Relaxed crystal structures

TlS (Immm), relaxed in r2SCAN+rVV10:
{"group": "Immm", "cell": {"a": 4.101, "b": 7.826, "c": 7.553}, "sites": [["Tl", "4g", 0, 0.2459, 0], ["S", "4i", 0, 0, 0.3582]]}

TlS (P63/mmc), relaxed in r2SCAN+rVV10:
{"group": "P6_3/mmc", "cell": {"a": 5.129, "c": 9.726}, "sites": [["Tl", "2a", 0, 0, 0], ["Tl", "2c", "1/3", "2/3", 0.25], ["S", "4f", "1/3", "2/3", 0.6422]]}

TlS (Pnma), relaxed in r2SCAN+rVV10:
{"group": "Pnma", "cell": {"a": 9.043, "b": 5.228, "c": 8.994}, "sites": [["Tl", "4c", 0.031, 0.25, 0.2246], ["Tl", "4c", 0.2467, 0.25, 0.5747], ["S", "4c", 0.1401, 0.25, 0.8792], ["S", "4c", 0.3618, 0.25, 0.9475]]}

TlS (Pnma), relaxed in r2SCAN:
{"group": "Pnma", "cell": {"a": 8.662, "b": 5.454, "c": 10.127}, "sites": [["Tl", "4c", 0.0762, 0.25, 0.1424], ["Tl", "4c", 0.0908, 0.25, 0.6171], ["S", "8d", 0.2419, 0.0583, 0.8836]]}

TlS (Pnma), relaxed in r2SCAN+rVV10:
{"group": "Pnma", "cell": {"a": 8.457, "b": 5.307, "c": 10.229}, "sites": [["Tl", "4c", 0.0743, 0.25, 0.151], ["Tl", "4c", 0.0941, 0.25, 0.6273], ["S", "8d", 0.2438, 0.0535, 0.8991]]}

TlS (P21/c), relaxed in r2SCAN+rVV10:
{"group": "P2_1/n", "cell": {"a": 5.18, "b": 8.799, "c": 9.898, "beta": 90.26}, "sites": [["Tl", "4e", 0.2776, 0.0749, 0.1377], ["Tl", "4e", 0.287, 0.0871, 0.614], ["S", "4e", 0.4763, 0.2737, 0.8806], ["S", "4e", 0.0833, 0.2182, 0.8728]]}

TlS (Pna21), relaxed in r2SCAN:
{"group": "Pna2_1", "cell": {"a": 8.214, "b": 10.718, "c": 5.33}, "sites": [["Tl", "4a", 0.0653, 0.156, 0.19], ["Tl", "4a", 0.0997, 0.629, 0.2218], ["S", "4a", 0.2369, 0.9277, 0.3785], ["S", "4a", 0.253, 0.889, -0.0055]]}

TlS (Cmce), relaxed in r2SCAN+rVV10:
{"group": "Cmce", "cell": {"a": 10.996, "b": 6.16, "c": 6.147}, "sites": [["Tl", "8d", 0.166, 0, 0], ["S", "8f", 0, 0.1188, 0.3809]]}

TlS (Pa-3), relaxed in r2SCAN:
{"group": "Pa-3", "cell": {"a": 8.073}, "sites": [["Tl", "8c", 0.291, 0.291, 0.291], ["S", "8c", 0.0755, 0.0755, 0.0755]]}

TlS (C2), relaxed in r2SCAN:
{"group": "C2", "cell": {"a": 11.447, "b": 11.243, "c": 7.641, "beta": 106.45}, "sites": [["Tl", "4c", 0.1605, 0.875, 0.1536], ["Tl", "4c", 0.9182, 0.1238, 0.2252], ["Tl", "4c", 0.2646, 0.226, 0.2873], ["Tl", "4c", 0.5211, -0.0243, 0.2592], ["S", "4c", 0.2589, -0.003, -0.053], ["S", "2a", 0, 0.2643, 0], ["S", "2a", 0, 0.7279, 0], ["S", "4c", 0.1159, 0.0215, 0.378], ["S", "4c", 0.3476, 0.7947, 0.3904]]}

TlS (C2), relaxed in r2SCAN+rVV10:
{"group": "C2", "cell": {"a": 11.299, "b": 11.116, "c": 7.51, "beta": 106.74}, "sites": [["Tl", "4c", 0.1623, 0.875, 0.1522], ["Tl", "4c", 0.9208, 0.1254, 0.2264], ["Tl", "4c", 0.2725, 0.2293, 0.2941], ["Tl", "4c", 0.5263, -0.0173, 0.2673], ["S", "4c", 0.2609, -0.0024, -0.0573], ["S", "2a", 0, 0.2684, 0], ["S", "2a", 0, 0.7252, 0], ["S", "4c", 0.1201, 0.0211, 0.3835], ["S", "4c", 0.3498, 0.7963, 0.397]]}
